Relaxed structures from a DFT study of gaseous Ge(NHMe)(NEtMe); name: (ethylmethylamido)(methylamido)germanium

They can include metastable forms and fragments. An ion may have rearranged or come apart. Learned potentials proposed many of the starting structures.

The neutral form of Ge(NHMe)(NEtMe) (4 C, 1 Ge, 12 H and 2 N atoms, singlet), relaxed in ωB97X-D3(BJ):
19
pbc="F F F"
Ge -1.693 0.165 0.314
C -1.945 1.628 -2.159
N -1.099 0.839 -1.28
H -2.944 1.736 -1.705
H -2.085 1.155 -3.147
H -1.548 2.646 -2.323
H -0.161 0.712 -1.627
C 2.074 0.174 0.414
C 1.046 -0.915 0.1
N -0.2 -0.767 0.833
C -0.187 -1.355 2.161
H 3.011 0.011 -0.143
H 2.318 0.189 1.488
H 1.679 1.167 0.147
H 0.832 -0.926 -0.982
H 1.476 -1.909 0.325
H 0.59 -0.91 2.811
H -1.159 -1.195 2.654
H -0.004 -2.445 2.119

The cation of Ge(NHMe)(NEtMe) (4 C, 1 Ge, 12 H and 2 N atoms, charge +1, doublet), relaxed in ωB97X-D3(BJ):
19
pbc="F F F"
Ge 1.495 0.141 -0.164
C 1.675 2.062 1.937
N 0.828 1.313 1.003
H 2.731 1.801 1.771
H 1.422 1.819 2.98
H 1.562 3.146 1.785
H -0.16 1.501 1.105
C -0.453 -2.292 0.404
C -0.98 -1.521 -0.795
N -0.325 -0.243 -0.973
C -0.858 0.633 -1.986
H 0.611 -2.557 0.283
H -0.578 -1.719 1.336
H -1.006 -3.235 0.515
H -2.067 -1.332 -0.72
H -0.847 -2.092 -1.736
H -0.966 0.097 -2.946
H -0.217 1.516 -2.12
H -1.867 0.963 -1.68

The anion of Ge(NHMe)(NEtMe) (4 C, 1 Ge, 12 H and 2 N atoms, charge -1, doublet), relaxed in ωB97X-D3(BJ):
19
pbc="F F F"
Ge -2.107 0.536 0.311
C 0.022 2.427 0.956
N -1.023 2.11 -0.004
H 0.672 1.546 1.081
H -0.348 2.689 1.973
H 0.664 3.265 0.61
H -1.635 2.907 -0.137
C 1.714 -0.975 -0.737
C 0.265 -0.549 -1.011
N -0.612 -0.687 0.129
C -0.93 -2.057 0.436
H 2.35 -0.811 -1.627
H 1.787 -2.042 -0.469
H 2.131 -0.389 0.099
H 0.253 0.509 -1.317
H -0.115 -1.136 -1.885
H -0.059 -2.63 0.818
H -1.706 -2.091 1.22
H -1.323 -2.623 -0.445

The neutral form of Ge(NEtMe) (3 C, 1 Ge, 8 H and 1 N atoms, doublet), relaxed in ωB97X-D3(BJ):
13
pbc="F F F"
Ge 1.142 -1.757 -1.733
C -0.242 1.559 -0.253
C 0.814 0.492 0.032
N 0.403 -0.861 -0.338
C -0.641 -1.426 0.504
H -0.504 1.562 -1.323
H -1.164 1.392 0.325
H 0.139 2.557 0.013
H 1.081 0.507 1.107
H 1.732 0.729 -0.528
H -0.84 -2.464 0.201
H -0.333 -1.427 1.566
H -1.587 -0.863 0.427

The cation of Ge(NEtMe) (3 C, 1 Ge, 8 H and 1 N atoms, charge +1, singlet), relaxed in ωB97X-D3(BJ):
13
pbc="F F F"
Ge 1.218 -0.986 1.417
C -1.428 -0.304 1.104
C -0.713 0.212 -0.137
N 0.711 -0.121 -0.032
C 1.592 0.285 -1.129
H -1.354 -1.407 1.191
H -1.042 0.176 2.027
H -2.504 -0.08 1.084
H -1.123 -0.247 -1.052
H -0.82 1.305 -0.234
H 1.57 1.379 -1.244
H 1.263 -0.185 -2.069
H 2.629 -0.026 -0.927

The anion of Ge(NEtMe) (3 C, 1 Ge, 8 H and 1 N atoms, charge -1, triplet), relaxed in ωB97X-D3(BJ):
13
pbc="F F F"
Ge -1.085 -1.116 -1.876
C -0.716 1.725 -0.133
C 0.275 0.589 0.102
N -0.304 -0.715 -0.128
C 0.553 -1.754 0.388
H -1.077 1.706 -1.173
H -1.593 1.609 0.525
H -0.247 2.706 0.063
H 0.636 0.647 1.154
H 1.181 0.761 -0.533
H 0.103 -2.743 0.203
H 1.569 -1.766 -0.079
H 0.705 -1.648 1.486

The neutral form of Ge(NHMe) (1 C, 1 Ge, 4 H and 1 N atoms, doublet), relaxed in ωB97X-D3(BJ):
7
pbc="F F F"
Ge 0.186 0.172 2.311
C 0.198 0.175 -0.622
N -0.341 -0.302 0.644
H 0.616 -0.645 -1.217
H 0.999 0.89 -0.422
H -0.566 0.68 -1.223
H -1.091 -0.969 0.53

The cation of Ge(NHMe) (1 C, 1 Ge, 4 H and 1 N atoms, charge +1, singlet), relaxed in ωB97X-D3(BJ):
7
pbc="F F F"
Ge 0.249 0.219 2.231
C 0.195 0.173 -0.627
N -0.344 -0.304 0.667
H 0.591 -0.67 -1.193
H 1.003 0.889 -0.456
H -0.594 0.668 -1.193
H -1.101 -0.975 0.571

The anion of Ge(NHMe) (1 C, 1 Ge, 4 H and 1 N atoms, charge -1, triplet), relaxed in ωB97X-D3(BJ):
7
pbc="F F F"
Ge -0.424 -2.274 -0.287
C 0.258 0.564 -0.209
N -0.656 -0.437 0.302
H -0.056 1.586 0.063
H 0.269 0.51 -1.303
H 1.306 0.439 0.121
H -0.698 -0.387 1.313
